Relaxed point defects in Y4Al2O9 (P21/c)

Each is one defect in a periodic cell, named by the atoms that it adds and removes. Nearby atoms may have rearranged, and its site needn't be the most stable one. Unless it was free, the lattice is the bulk crystal's, which may come from another functional.

Cu in place of one Al atom (Al15CuO72Y32, charge +2), loosely relaxed in r2SCAN:
120
Lattice="-3.8337 0 -10.5588 7.373 -10.4701 0.0005 -7.373 -10.4701 -0.0005" pbc="T T T"
O -4.559 -13.195 -10.355
O -4.329 -2.85 -10.353
O -1.299 -13.28 -10.165
O -8.44 -13.093 -9.952
Y 0.809 -11.794 -9.874
Y -6.521 -11.734 -9.831
Y -2.926 -11.733 -9.661
Y -2.93 -1.238 -9.608
O -1.007 -10.54 -9.466
O -8.372 -10.484 -9.434
O -4.75 -10.379 -9.395
O 2.613 -10.412 -9.432
O -1.053 -7.741 -9.407
Al -6.787 -7.066 -9.356
Al 0.578 -7.088 -9.387
O -8.417 -7.713 -9.34
Al -2.678 -17.576 -9.228
Al -2.67 -7.084 -9.229
O -2.806 -15.874 -8.952
O -6.669 -15.89 -8.87
O -6.619 -5.412 -8.826
O -2.761 -5.405 -8.816
Y -4.688 -14.7 -8.566
Y -4.655 -4.216 -8.477
Y -1.073 -14.543 -8.297
Y -1.05 -4.063 -8.159
O 1.04 -13.197 -8.102
O -6.294 -13.201 -8.004
O -6.254 -7.991 -7.967
O 1.112 -8.005 -7.997
O -3.178 -13.236 -7.885
O -3.085 -2.754 -7.855
O -3.078 -7.983 -7.763
O -3.089 -18.443 -7.748
Y -8.337 -9.303 -7.556
Y -0.99 -9.322 -7.588
Y -4.741 -9.455 -7.305
Y 2.626 -9.469 -7.32
O -2.786 -10.666 -6.992
O 4.599 -10.667 -6.988
O 0.748 -10.647 -6.954
O -6.623 -10.639 -6.869
Al 0.618 -12.339 -6.618
O -4.63 -15.683 -6.48
O -1.016 -12.969 -6.491
Al -6.704 -12.335 -6.527
Al -2.65 -12.325 -6.479
O -1.055 -15.758 -6.419
O -1.049 -5.301 -6.359
O -4.662 -5.159 -6.397
O -0.958 -2.499 -6.352
Al -2.596 -1.846 -6.43
Y -6.494 -6.483 -6.203
Y 0.857 -6.536 -6.235
Y -2.818 -17.06 -5.993
Y -2.885 -6.556 -5.993
O -0.785 -18.473 -5.712
O -0.795 -8.017 -5.747
O -5.054 -8.046 -5.478
O 2.331 -8.047 -5.477
O 1.154 -12.897 -5.055
O -6.092 -12.838 -4.947
O -3.082 -12.86 -4.848
O -3.078 -2.396 -4.84
Y -4.666 -14.516 -4.646
Y -0.931 -14.362 -4.622
Y -0.985 -3.979 -4.508
Y 2.661 -14.425 -4.391
O -2.773 -15.635 -4.165
Al -1.2 -8.631 -4.171
O 0.848 -5.324 -4.241
O -2.825 -5.194 -4.18
Al -1.176 -19.061 -4.123
O -2.813 -18.446 -4.107
O 0.807 -15.749 -4.143
O -2.843 -8.025 -4.108
Al -4.481 -8.614 -3.942
Al 2.912 -8.53 -3.919
O -0.969 -10.318 -3.818
O -8.415 -10.263 -3.667
O -4.59 -10.325 -3.582
O 2.791 -10.197 -3.473
Y -6.582 -11.336 -3.279
Y 0.949 -11.448 -3.222
Y -2.678 -11.453 -3.106
Y 4.502 -11.625 -2.976
O -0.766 -12.905 -2.817
O -0.686 -2.438 -2.799
O -0.679 -18.173 -2.689
O -0.718 -7.828 -2.696
O 2.475 -12.912 -2.596
O -4.874 -7.727 -2.47
Y -2.618 -16.937 -2.357
O 2.593 -7.583 -2.443
O -4.61 -15.101 -2.276
Y -2.823 -6.412 -2.312
Y 0.709 -6.354 -2.195
Y 0.866 -16.676 -2.047
O -1.091 -5.028 -1.866
O 2.801 -15.495 -1.726
O -1.055 -15.477 -1.639
Al -1.205 -13.776 -1.363
O -2.859 -13.051 -1.341
O 1.627 -4.456 -1.311
Al -1.092 -3.364 -1.347
Al 2.99 -13.838 -1.198
O 4.638 -13.206 -1.188
O -6.419 -10.567 -1.156
O -2.768 -10.349 -1.156
O 0.913 -10.496 -1.118
O 4.59 -10.379 -1.12
Cu -4.333 -13.911 -0.919
Y -0.881 -19.655 -0.824
Y -0.899 -9.145 -0.774
Y 2.735 -9.165 -0.722
Y -4.629 -9.125 -0.669
O -2.558 -7.606 -0.413
O 4.862 -7.611 -0.434
O 0.628 -18.145 -0.227
O 0.573 -7.574 -0.234

Cu in place of one Al atom (Al15CuO72Y32, charge -4), loosely relaxed in r2SCAN:
120
Lattice="-3.8337 0 -10.5588 7.373 -10.4701 0.0005 -7.373 -10.4701 -0.0005" pbc="T T T"
O -4.477 -13.288 -10.35
O -4.451 -2.751 -10.348
O -8.666 -13.274 -10.15
O -1.33 -13.312 -10.143
Y -6.568 -11.843 -9.909
Y 0.839 -11.756 -9.862
Y -2.966 -11.754 -9.651
Y -2.935 -1.253 -9.652
O -1.027 -10.565 -9.532
O -1.029 -7.728 -9.463
O -8.376 -10.549 -9.386
O -4.844 -10.45 -9.401
O 2.641 -10.391 -9.407
Al 0.592 -7.066 -9.397
Al -6.764 -7.101 -9.346
Al -2.67 -7.144 -9.294
Al -2.645 -17.575 -9.183
O -8.389 -7.73 -9.246
O -6.678 -15.825 -9.037
O -2.8 -5.431 -8.987
O -2.834 -15.881 -8.946
O -6.641 -5.426 -8.895
Y -4.684 -4.261 -8.54
Y -4.721 -14.754 -8.447
Y -1.097 -14.573 -8.279
Y -1.067 -4.134 -8.29
O 0.997 -13.255 -8.122
O -6.344 -13.209 -8.084
O 1.082 -7.946 -7.957
O -3.168 -13.283 -7.876
O -6.201 -7.97 -7.944
O -3.204 -2.764 -7.883
O -3.072 -7.985 -7.796
O -3.043 -18.467 -7.742
Y -0.982 -9.274 -7.686
Y -8.365 -9.317 -7.518
Y -4.731 -9.469 -7.342
Y 2.634 -9.408 -7.277
O -2.791 -10.705 -7.101
O 0.725 -10.673 -7.102
O 4.575 -10.67 -6.993
O -6.609 -10.644 -6.88
Al 0.613 -12.344 -6.665
Al -6.762 -12.344 -6.613
O -1.015 -12.969 -6.471
Al -2.657 -12.339 -6.497
O -1.026 -2.493 -6.533
Al -2.658 -1.858 -6.491
O -1.029 -15.786 -6.407
O -4.723 -15.628 -6.357
O -1.034 -5.31 -6.416
O -4.667 -5.164 -6.448
Y -6.489 -6.515 -6.157
Y 0.901 -6.688 -5.917
Y -2.821 -6.644 -5.924
Y -2.944 -17.142 -5.79
O -0.925 -8.07 -5.824
O -0.723 -18.562 -5.692
O 2.643 -7.966 -5.653
O -4.929 -7.993 -5.494
O -6.257 -12.901 -5.051
O 1.235 -12.822 -5.125
O -3.128 -12.839 -4.903
O -3.067 -2.386 -4.883
Y -0.985 -14.414 -4.588
Y -0.967 -3.888 -4.627
Y 2.666 -14.4 -4.431
Y -4.75 -14.422 -4.329
O 0.847 -15.759 -4.174
O -2.797 -5.132 -4.151
Al -1.162 -19.088 -4.067
O -2.812 -15.525 -4.127
Al -0.844 -8.599 -4.053
O -2.716 -7.975 -4.107
O 0.752 -5.224 -4.12
Al -4.344 -8.579 -3.951
O -2.642 -18.223 -3.91
Cu 1.727 -8.68 -3.889
O -8.478 -10.351 -3.764
O -4.598 -10.275 -3.726
O -1.18 -10.253 -3.419
Y -6.495 -11.402 -3.245
Y 0.879 -11.376 -3.241
O 2.8 -10.281 -3.132
Y -2.885 -11.61 -3.017
Y 4.509 -11.571 -2.999
O -0.786 -12.959 -2.865
O -0.736 -2.496 -2.814
O -0.286 -18.449 -2.7
O 2.358 -13.034 -2.621
O -4.959 -12.829 -2.597
O -4.744 -7.737 -2.452
O -0.906 -7.644 -2.511
Y -2.888 -16.844 -2.254
Y -2.742 -6.413 -2.28
Y 0.894 -16.739 -2.069
O 2.636 -7.538 -2.137
Y 0.831 -6.353 -2.106
O 2.701 -4.909 -1.852
O -0.956 -15.522 -1.738
O 2.802 -15.555 -1.596
O -1.045 -5.044 -1.571
Al -1.144 -13.838 -1.373
Al -1.17 -3.343 -1.336
Al 2.93 -13.863 -1.192
Al -4.463 -13.787 -1.224
O -2.794 -13.245 -1.235
O 4.56 -13.188 -1.207
O 0.815 -10.66 -1.081
O -6.406 -10.538 -1.11
O -2.912 -10.445 -1.103
O 4.7 -10.411 -1.089
Y 2.684 -9.325 -0.998
Y -0.971 -9.249 -0.949
Y -0.845 -19.622 -0.832
Y -4.639 -9.101 -0.622
O -2.622 -7.718 -0.378
O 5.078 -7.536 -0.378
O 0.742 -18.157 -0.197
O 0.482 -7.746 -0.198

Cu in place of one Al atom (Al15CuO72Y32, charge -3, atomic moments summing to 0.5 μB), loosely relaxed in r2SCAN:
120
Lattice="-3.8337 0 -10.5588 7.373 -10.4701 0.0005 -7.373 -10.4701 -0.0005" pbc="T T T"
O -4.46 -13.286 -10.359
O -4.459 -2.747 -10.336
O -8.672 -13.269 -10.152
O -1.321 -13.317 -10.139
Y -6.562 -11.822 -9.907
Y 0.849 -11.768 -9.852
Y -2.95 -11.752 -9.655
Y -2.933 -1.246 -9.637
O -1.015 -10.563 -9.518
O -1.052 -7.739 -9.478
O -8.369 -10.547 -9.398
O -4.826 -10.438 -9.412
O 2.641 -10.387 -9.397
Al -6.763 -7.103 -9.352
Al 0.572 -7.076 -9.412
O -8.392 -7.734 -9.264
Al -2.681 -7.134 -9.271
Al -2.647 -17.573 -9.184
O -2.829 -15.876 -8.952
O -6.678 -15.849 -8.987
O -2.795 -5.422 -8.964
O -6.64 -5.435 -8.871
Y -4.708 -14.736 -8.475
Y -4.686 -4.259 -8.529
Y -1.099 -14.573 -8.272
Y -1.075 -4.109 -8.292
O 1 -13.258 -8.109
O -6.347 -13.204 -8.097
O 1.06 -7.964 -7.978
O -3.165 -13.268 -7.879
O -6.209 -7.981 -7.949
O -3.198 -2.769 -7.878
O -3.054 -7.981 -7.767
O -3.054 -18.456 -7.735
Y -0.978 -9.284 -7.675
Y -8.363 -9.318 -7.526
Y -4.731 -9.471 -7.341
Y 2.622 -9.413 -7.28
O -2.784 -10.692 -7.077
O 0.724 -10.677 -7.083
O 4.569 -10.673 -7.002
O -6.605 -10.643 -6.89
Al 0.614 -12.35 -6.651
Al -6.76 -12.342 -6.62
O -1.014 -12.975 -6.46
Al -2.652 -12.335 -6.493
O -1.024 -2.49 -6.529
Al -2.659 -1.858 -6.484
O -1.052 -15.791 -6.399
O -4.72 -15.607 -6.379
O -1.049 -5.306 -6.421
O -4.656 -5.179 -6.438
Y -6.504 -6.513 -6.164
Y 0.894 -6.59 -6.028
Y -2.846 -6.611 -5.934
Y -2.942 -17.142 -5.796
O -0.853 -8.064 -5.779
O -0.75 -18.553 -5.695
O 2.564 -7.926 -5.66
O -4.946 -7.991 -5.497
O -6.259 -12.904 -5.056
O 1.241 -12.83 -5.112
O -3.126 -12.844 -4.899
O -3.059 -2.399 -4.875
Y -0.992 -14.421 -4.584
Y -0.964 -3.883 -4.629
Y 2.666 -14.411 -4.419
Y -4.752 -14.416 -4.346
O 0.84 -15.759 -4.174
Al -1.18 -19.098 -4.071
O -2.827 -15.542 -4.13
Al -1.01 -8.612 -4.083
O -2.745 -8.001 -4.11
O 0.758 -5.251 -4.125
O -2.786 -5.148 -4.147
Al -4.387 -8.58 -3.951
O -2.687 -18.264 -3.919
Cu 2.006 -8.686 -3.937
O -8.474 -10.36 -3.763
O -4.603 -10.277 -3.711
O -1.134 -10.267 -3.474
Y -6.493 -11.411 -3.244
Y 0.907 -11.407 -3.232
O 2.81 -10.311 -3.088
Y -2.88 -11.613 -3.019
Y 4.527 -11.587 -2.99
O -0.785 -12.955 -2.861
O -0.728 -2.512 -2.804
O -0.307 -18.444 -2.709
O 2.347 -13.056 -2.608
O -4.945 -12.839 -2.606
O -0.799 -7.656 -2.599
O -4.751 -7.729 -2.453
Y -2.908 -16.861 -2.269
Y -2.739 -6.412 -2.278
O 2.567 -7.559 -2.167
Y 0.88 -16.741 -2.071
Y 0.831 -6.281 -2.04
O 2.709 -4.918 -1.815
O -0.984 -15.527 -1.745
O 2.817 -15.567 -1.613
O -1.058 -5.05 -1.546
Al -1.147 -13.841 -1.374
Al -1.173 -3.345 -1.323
Al 2.935 -13.878 -1.184
Al -4.456 -13.78 -1.22
O -2.79 -13.232 -1.226
O 4.56 -13.195 -1.21
O 0.831 -10.617 -1.08
O -6.404 -10.538 -1.11
O -2.886 -10.427 -1.119
O 4.72 -10.426 -1.081
Y 2.733 -9.329 -0.971
Y -0.948 -9.228 -0.932
Y -0.841 -19.625 -0.831
Y -4.639 -9.106 -0.631
O -2.608 -7.701 -0.396
O 5.024 -7.561 -0.403
O 0.722 -18.149 -0.197
O 0.421 -7.675 -0.171

Cu in place of one Al atom (Al15CuO72Y32, charge -1, atomic moments summing to 1 μB), loosely relaxed in r2SCAN:
120
Lattice="-3.8337 0 -10.5588 7.373 -10.4701 0.0005 -7.373 -10.4701 -0.0005" pbc="T T T"
O -4.425 -2.776 -10.353
O -4.365 -13.328 -10.349
O -1.273 -13.281 -10.156
O -8.602 -13.162 -9.986
Y -6.62 -11.837 -9.947
Y 0.812 -11.795 -9.902
Y -2.949 -11.757 -9.674
Y -2.926 -1.252 -9.652
O -8.393 -10.49 -9.42
O -1.011 -10.549 -9.414
O -4.775 -10.415 -9.431
O 2.577 -10.395 -9.429
Al -6.782 -7.085 -9.353
Al 0.589 -7.095 -9.356
O -8.42 -7.708 -9.338
O -1.049 -7.731 -9.33
Al -2.685 -17.582 -9.209
Al -2.686 -7.112 -9.219
O -2.8 -5.399 -8.981
O -2.807 -15.886 -8.906
O -6.641 -15.902 -8.844
O -6.631 -5.422 -8.85
Y -4.679 -14.695 -8.493
Y -4.68 -4.229 -8.517
Y -1.078 -14.544 -8.288
Y -1.067 -4.074 -8.279
O -6.314 -13.195 -8.099
O 1.018 -13.205 -8.123
O -6.263 -7.996 -7.951
O 1.111 -8.001 -7.954
O -3.154 -13.222 -7.877
O -3.216 -2.743 -7.863
O -3.079 -18.453 -7.731
O -3.09 -7.962 -7.731
Y -8.345 -9.313 -7.545
Y -0.982 -9.322 -7.546
Y -4.75 -9.482 -7.333
Y 2.627 -9.469 -7.321
O 4.587 -10.655 -6.968
O -2.793 -10.656 -6.949
O -6.621 -10.643 -6.858
O 0.752 -10.648 -6.908
Al -6.737 -12.356 -6.615
Al 0.634 -12.351 -6.633
O -1.001 -12.96 -6.498
Al -2.644 -12.329 -6.459
O -1.011 -2.493 -6.523
Al -2.646 -1.854 -6.475
O -1.038 -15.781 -6.435
O -4.649 -15.664 -6.394
O -1.074 -5.319 -6.423
O -4.641 -5.18 -6.414
Y -6.493 -6.5 -6.175
Y 0.872 -6.499 -6.173
Y -2.873 -17.023 -5.955
Y -2.876 -6.578 -5.924
O -0.767 -18.513 -5.679
O -0.782 -8.061 -5.68
O -4.988 -8.01 -5.49
O 2.367 -8.028 -5.488
O -6.232 -12.969 -5.066
O 1.197 -12.922 -5.094
O -3.044 -12.917 -4.865
O -3.038 -2.427 -4.872
Y -0.947 -14.368 -4.625
Y -0.944 -3.898 -4.635
Y 2.68 -14.437 -4.392
Y -4.692 -14.472 -4.273
O 0.837 -15.77 -4.157
O -2.715 -15.653 -4.182
O 0.77 -5.325 -4.183
Al -1.186 -19.083 -4.082
O -2.824 -18.446 -4.065
Al -1.193 -8.635 -4.077
O -2.824 -7.982 -4.054
O -2.773 -5.165 -4.137
Al -4.463 -8.588 -3.933
Al 2.918 -8.608 -3.943
O -4.606 -10.285 -3.66
O 2.799 -10.315 -3.687
O -8.426 -10.28 -3.581
O -1.031 -10.297 -3.576
Y -6.452 -11.479 -3.238
Y 0.913 -11.481 -3.237
Y -2.891 -11.67 -2.96
Y 4.524 -11.63 -3.009
O -0.685 -13.011 -2.848
O -0.75 -2.504 -2.833
O -0.65 -18.188 -2.678
O -4.918 -12.901 -2.664
O -0.679 -7.729 -2.671
O 2.455 -12.949 -2.615
O -4.859 -7.716 -2.453
O 2.5 -7.785 -2.449
Y -2.753 -16.849 -2.3
Y -2.749 -6.394 -2.268
Y 0.839 -6.255 -2.086
O 2.772 -5.085 -2.062
Y 0.844 -16.691 -2.05
O 2.811 -15.514 -1.69
O -1.043 -15.529 -1.637
O -1.02 -5.062 -1.616
Al -1.157 -13.815 -1.344
Al -1.133 -3.357 -1.343
Al 2.965 -13.846 -1.201
O 4.603 -13.207 -1.214
O -2.718 -13.076 -1.215
Cu -4.681 -13.959 -1.113
O -6.439 -10.519 -1.124
O 0.949 -10.542 -1.131
O 4.534 -10.39 -1.139
O -2.857 -10.33 -1.144
Y -0.906 -19.665 -0.894
Y -0.91 -9.213 -0.885
Y -4.662 -9.122 -0.659
Y 2.707 -9.138 -0.652
O -2.524 -7.631 -0.394
O 4.822 -7.638 -0.409
O 0.597 -18.145 -0.201
O 0.616 -7.699 -0.209

Cu in place of one Al atom (Al15CuO72Y32, charge +1, atomic moments summing to 2.8 μB), loosely relaxed in r2SCAN:
120
Lattice="-3.8337 0 -10.5588 7.373 -10.4701 0.0005 -7.373 -10.4701 -0.0005" pbc="T T T"
O -4.49 -13.235 -10.355
O -4.407 -2.781 -10.355
O -1.309 -13.286 -10.161
O -8.606 -13.213 -10.085
Y -6.535 -11.775 -9.868
Y 0.799 -11.795 -9.894
Y -2.935 -11.735 -9.664
Y -2.979 -1.222 -9.617
O -8.381 -10.554 -9.421
O -1.011 -10.545 -9.427
O -4.777 -10.399 -9.422
O 2.574 -10.395 -9.427
Al -6.787 -7.099 -9.358
Al 0.589 -7.101 -9.355
O -8.422 -7.746 -9.341
O -1.046 -7.743 -9.344
Al -2.686 -17.599 -9.215
Al -2.677 -7.114 -9.219
O -2.783 -5.402 -8.974
O -2.82 -15.897 -8.926
O -6.636 -5.434 -8.854
O -6.651 -15.905 -8.842
Y -4.691 -14.712 -8.508
Y -4.677 -4.24 -8.516
Y -1.082 -14.562 -8.303
Y -1.07 -4.102 -8.226
O -6.351 -13.214 -8.09
O 1.039 -13.208 -8.119
O -3.185 -13.23 -7.9
O -6.267 -8.001 -7.95
O 1.111 -7.999 -7.948
O -3.134 -2.778 -7.891
O -3.079 -18.456 -7.726
O -3.084 -7.96 -7.73
Y -0.981 -9.322 -7.55
Y -8.345 -9.318 -7.546
Y -4.743 -9.463 -7.318
Y 2.621 -9.467 -7.307
O -2.794 -10.666 -6.985
O 4.578 -10.683 -7.014
O -6.616 -10.655 -6.893
O 0.75 -10.655 -6.913
Al -6.735 -12.357 -6.597
Al 0.622 -12.357 -6.633
O -1.015 -12.976 -6.532
Al -2.651 -12.336 -6.492
O -0.998 -2.505 -6.458
Al -2.636 -1.867 -6.476
O -1.057 -15.78 -6.426
O -4.649 -15.65 -6.401
O -1.063 -5.317 -6.396
O -4.646 -5.169 -6.416
Y -6.495 -6.495 -6.185
Y 0.867 -6.516 -6.176
Y -2.86 -17.042 -5.957
Y -2.89 -6.578 -5.926
O -0.764 -18.515 -5.689
O -0.784 -8.047 -5.69
O -4.988 -8.004 -5.486
O 2.365 -8.02 -5.479
O 1.139 -12.93 -5.071
O -6.189 -12.927 -5.038
O -3.049 -12.903 -4.884
O -3.076 -2.409 -4.876
Y -0.942 -14.363 -4.645
Y -0.956 -3.917 -4.592
Y -4.678 -14.484 -4.414
Y 2.666 -14.437 -4.396
O 0.819 -15.767 -4.151
O 0.821 -5.308 -4.15
Al -1.178 -19.081 -4.092
O -2.817 -18.455 -4.076
O -2.749 -15.647 -4.144
Al -1.189 -8.621 -4.092
O -2.781 -5.162 -4.135
O -2.823 -7.98 -4.046
Al -4.462 -8.585 -3.934
Al 2.914 -8.577 -3.929
O -4.604 -10.288 -3.659
O -8.42 -10.277 -3.595
O -1.032 -10.29 -3.613
O 2.775 -10.273 -3.62
Y 0.913 -11.475 -3.228
Y -6.508 -11.424 -3.247
Y -2.835 -11.585 -3.047
Y 4.501 -11.626 -3.004
O -0.767 -12.975 -2.824
O -0.744 -2.486 -2.823
O -0.665 -18.183 -2.676
O -4.889 -12.901 -2.671
O -0.664 -7.739 -2.675
O 2.438 -12.948 -2.612
O -4.858 -7.734 -2.444
O 2.541 -7.699 -2.441
Y -2.677 -16.911 -2.302
Y -2.772 -6.387 -2.265
Y 0.796 -6.275 -2.065
Y 0.867 -16.704 -2.046
O 2.803 -5.056 -1.859
O 2.808 -15.515 -1.691
O -1.023 -15.54 -1.599
O -1.026 -5.047 -1.646
Al -1.152 -13.842 -1.348
Al -1.145 -3.345 -1.339
Cu -4.495 -13.871 -1.174
Al 2.955 -13.846 -1.201
O 4.592 -13.203 -1.205
O -2.786 -13.14 -1.231
O -6.432 -10.548 -1.128
O 0.94 -10.534 -1.126
O -2.826 -10.393 -1.143
O 4.543 -10.392 -1.137
Y -0.902 -19.672 -0.882
Y -0.902 -9.203 -0.876
Y -4.654 -9.143 -0.663
Y 2.717 -9.145 -0.667
O -2.538 -7.653 -0.404
O 4.841 -7.647 -0.402
O 0.613 -18.17 -0.21
O 0.613 -7.687 -0.213

Cu in place of one Al atom (Al15CuO72Y32, charge +4), loosely relaxed in r2SCAN:
120
Lattice="-3.8337 0 -10.5588 7.373 -10.4701 0.0005 -7.373 -10.4701 -0.0005" pbc="T T T"
O -4.818 -13.147 -10.381
O -4.328 -2.862 -10.332
O -1.371 -13.321 -10.185
O -8.529 -13.184 -9.933
Y 0.8 -11.78 -9.88
Y -2.945 -11.756 -9.769
Y -6.499 -11.648 -9.613
Y -2.948 -1.249 -9.56
O -2.366 -5.186 -9.533
O -1.042 -10.581 -9.439
O -8.403 -10.515 -9.446
O 2.576 -10.427 -9.422
O -4.699 -10.322 -9.43
O -8.432 -7.742 -9.424
Al -6.802 -7.091 -9.383
Al -2.585 -6.978 -9.379
O -1.046 -7.782 -9.308
Al 0.587 -7.111 -9.345
Al -2.684 -17.586 -9.234
O -2.816 -15.883 -8.924
O -6.621 -5.41 -8.93
O -6.635 -15.944 -8.729
Y -4.685 -14.703 -8.541
Y -4.684 -4.224 -8.481
Y -1.073 -14.571 -8.33
O 1.084 -13.234 -8.112
O 1.126 -8.048 -7.973
Y -0.934 -3.984 -8.035
O -6.331 -13.263 -7.937
O -3.26 -13.122 -7.943
O -6.347 -7.972 -7.94
O -3.304 -7.545 -7.895
O -3.045 -2.87 -7.807
O -3.043 -18.458 -7.738
Y -0.896 -9.371 -7.559
Y -8.347 -9.281 -7.579
Y -4.707 -9.34 -7.391
Y 2.656 -9.482 -7.321
O -6.549 -10.681 -7.131
O 4.589 -10.731 -7.075
O 0.785 -10.683 -6.944
O -2.778 -10.535 -6.893
O -1.042 -12.948 -6.598
Al 0.617 -12.376 -6.637
Al -6.661 -12.297 -6.486
Al -2.666 -12.257 -6.536
O -1.053 -15.759 -6.431
O -4.622 -15.627 -6.438
O -4.663 -5.155 -6.414
Al -2.6 -1.874 -6.419
Y 0.868 -6.505 -6.263
O -1.112 -5.3 -6.344
O -0.927 -2.432 -6.263
Y -6.511 -6.491 -6.16
Y -2.837 -17.048 -5.977
Y -2.92 -6.591 -5.9
O -0.835 -7.983 -5.77
O -0.772 -18.511 -5.698
O -5.011 -8.039 -5.481
O 2.351 -8.007 -5.517
O 1.073 -12.957 -5.057
O -3.05 -12.841 -4.903
O -6.011 -12.741 -4.921
O -3.106 -2.42 -4.84
Y -0.958 -14.335 -4.665
Y -4.643 -14.482 -4.582
Y -1.021 -3.975 -4.477
Y 2.636 -14.445 -4.378
Al -1.179 -8.602 -4.181
O 0.856 -5.258 -4.219
Al -1.182 -19.077 -4.103
O -2.817 -18.45 -4.108
O 0.775 -15.754 -4.135
O -2.783 -15.622 -4.139
O -2.845 -8.067 -4.053
O -2.835 -5.202 -4.124
Al 2.92 -8.576 -3.986
Al -4.507 -8.594 -3.915
O -0.925 -10.283 -3.827
O -8.414 -10.287 -3.656
O 2.796 -10.267 -3.641
O -4.635 -10.279 -3.471
Y 0.944 -11.479 -3.251
Y -2.694 -11.376 -3.25
Y -6.592 -11.368 -3.194
Y 4.499 -11.639 -2.981
O -0.861 -12.885 -2.8
O -0.707 -2.469 -2.776
O -0.682 -18.196 -2.67
O -0.707 -7.792 -2.717
O 2.462 -12.931 -2.607
O 2.523 -7.734 -2.481
O -4.878 -7.706 -2.44
Y -2.667 -16.945 -2.329
Y -2.83 -6.412 -2.258
Y 0.733 -6.329 -2.206
Y 0.836 -16.686 -2.028
O -4.385 -13.682 -1.808
O -1.04 -5.032 -1.792
O 2.789 -15.509 -1.723
O -3.126 -13.146 -1.694
O 2.722 -5.351 -1.666
O -1.105 -15.492 -1.588
Al -1.296 -13.802 -1.39
Al -1.132 -3.362 -1.312
Al 2.967 -13.855 -1.207
O 4.609 -13.213 -1.158
O 0.942 -10.53 -1.169
O -6.454 -10.573 -1.1
O -2.745 -10.514 -1.134
O 4.546 -10.389 -1.132
Y -0.866 -9.185 -0.854
Y -0.914 -19.653 -0.817
Y -4.658 -9.217 -0.726
Y 2.725 -9.141 -0.675
O -2.507 -7.688 -0.412
O 4.802 -7.639 -0.407
O 0.666 -7.649 -0.309
Cu 2.382 -4.2 -0.332
O 0.558 -18.131 -0.212

Cu in place of one Al atom (Al15CuO72Y32, charge +3, atomic moments summing to 0.9 μB), loosely relaxed in r2SCAN:
120
Lattice="-3.8337 0 -10.5588 7.373 -10.4701 0.0005 -7.373 -10.4701 -0.0005" pbc="T T T"
O -4.823 -13.161 -10.395
O -4.32 -2.859 -10.336
O -1.372 -13.323 -10.19
O -8.51 -13.155 -9.912
Y 0.803 -11.777 -9.885
Y -2.954 -11.758 -9.785
Y -6.525 -11.66 -9.657
Y -2.929 -1.246 -9.556
O -2.361 -5.17 -9.517
O -1.047 -10.582 -9.441
O -8.4 -10.492 -9.442
O 2.577 -10.429 -9.416
O -4.705 -10.334 -9.429
O -8.437 -7.722 -9.419
Al -6.806 -7.076 -9.381
Al -2.579 -6.962 -9.379
O -1.043 -7.775 -9.301
Al 0.591 -7.108 -9.342
Al -2.689 -17.576 -9.229
O -2.819 -15.873 -8.912
O -6.621 -5.401 -8.909
O -6.627 -15.943 -8.72
Y -4.688 -14.691 -8.539
Y -4.68 -4.211 -8.477
Y -1.073 -14.563 -8.324
O 1.081 -13.225 -8.113
O 1.129 -8.047 -7.97
Y -0.929 -3.974 -8.043
O -6.321 -13.247 -7.939
O -3.253 -13.113 -7.944
O -6.346 -7.967 -7.944
O -3.297 -7.543 -7.896
O -3.058 -2.858 -7.798
O -3.05 -18.454 -7.735
Y -0.901 -9.365 -7.559
Y -8.346 -9.271 -7.58
Y -4.709 -9.336 -7.398
Y 2.658 -9.484 -7.309
O -6.553 -10.661 -7.108
O 4.596 -10.726 -7.056
O 0.78 -10.677 -6.943
O -2.781 -10.528 -6.888
O -1.041 -12.945 -6.592
Al 0.616 -12.371 -6.635
Al -6.659 -12.285 -6.491
Al -2.663 -12.249 -6.532
O -1.06 -15.756 -6.428
O -4.621 -15.621 -6.438
O -4.66 -5.154 -6.416
Al -2.598 -1.874 -6.41
Y 0.869 -6.501 -6.253
O -1.109 -5.299 -6.346
O -0.922 -2.427 -6.272
Y -6.51 -6.485 -6.168
Y -2.844 -17.051 -5.968
Y -2.911 -6.592 -5.902
O -0.833 -7.985 -5.766
O -0.768 -18.505 -5.695
O -5.01 -8.035 -5.486
O 2.35 -8.005 -5.517
O 1.079 -12.961 -5.061
O -3.048 -12.838 -4.902
O -6.011 -12.731 -4.925
O -3.076 -2.446 -4.829
Y -0.963 -14.341 -4.658
Y -4.644 -14.469 -4.583
Y -1.023 -3.979 -4.486
Y 2.641 -14.45 -4.384
Al -1.182 -8.612 -4.178
O 0.869 -5.252 -4.215
Al -1.183 -19.082 -4.105
O -2.821 -18.467 -4.115
O 0.778 -15.755 -4.14
O -2.796 -15.627 -4.136
O -2.846 -8.066 -4.056
O -2.835 -5.209 -4.122
Al 2.916 -8.611 -3.993
Al -4.506 -8.597 -3.921
O -0.93 -10.295 -3.837
O -8.408 -10.295 -3.666
O 2.803 -10.316 -3.719
O -4.632 -10.285 -3.495
Y 0.947 -11.473 -3.255
Y -6.583 -11.365 -3.188
Y -2.695 -11.382 -3.216
Y 4.489 -11.628 -2.989
O -0.852 -12.896 -2.799
O -0.698 -2.474 -2.776
O -0.687 -18.209 -2.668
O -0.71 -7.802 -2.715
O 2.462 -12.94 -2.61
O 2.516 -7.778 -2.5
O -4.886 -7.711 -2.448
Y -2.696 -16.964 -2.33
Y -2.821 -6.421 -2.26
Y 0.752 -6.348 -2.215
Y 0.825 -16.691 -2.032
O -4.404 -13.706 -1.851
O -1.033 -5.037 -1.794
O 2.79 -15.518 -1.716
O -3.126 -13.182 -1.705
O -1.117 -15.511 -1.606
O 2.716 -5.416 -1.566
Al -1.322 -13.823 -1.401
Al -1.125 -3.367 -1.314
Al 2.97 -13.862 -1.209
O 4.613 -13.218 -1.163
O 0.941 -10.526 -1.173
O -6.445 -10.562 -1.098
O -2.746 -10.481 -1.139
O 4.542 -10.388 -1.131
Y -0.911 -19.654 -0.811
Y -0.876 -9.178 -0.848
Y -4.629 -9.201 -0.717
Y 2.715 -9.125 -0.676
O -2.513 -7.666 -0.407
O 4.802 -7.644 -0.401
O 0.669 -7.645 -0.301
Cu 2.378 -4.164 -0.335
O 0.54 -18.112 -0.204
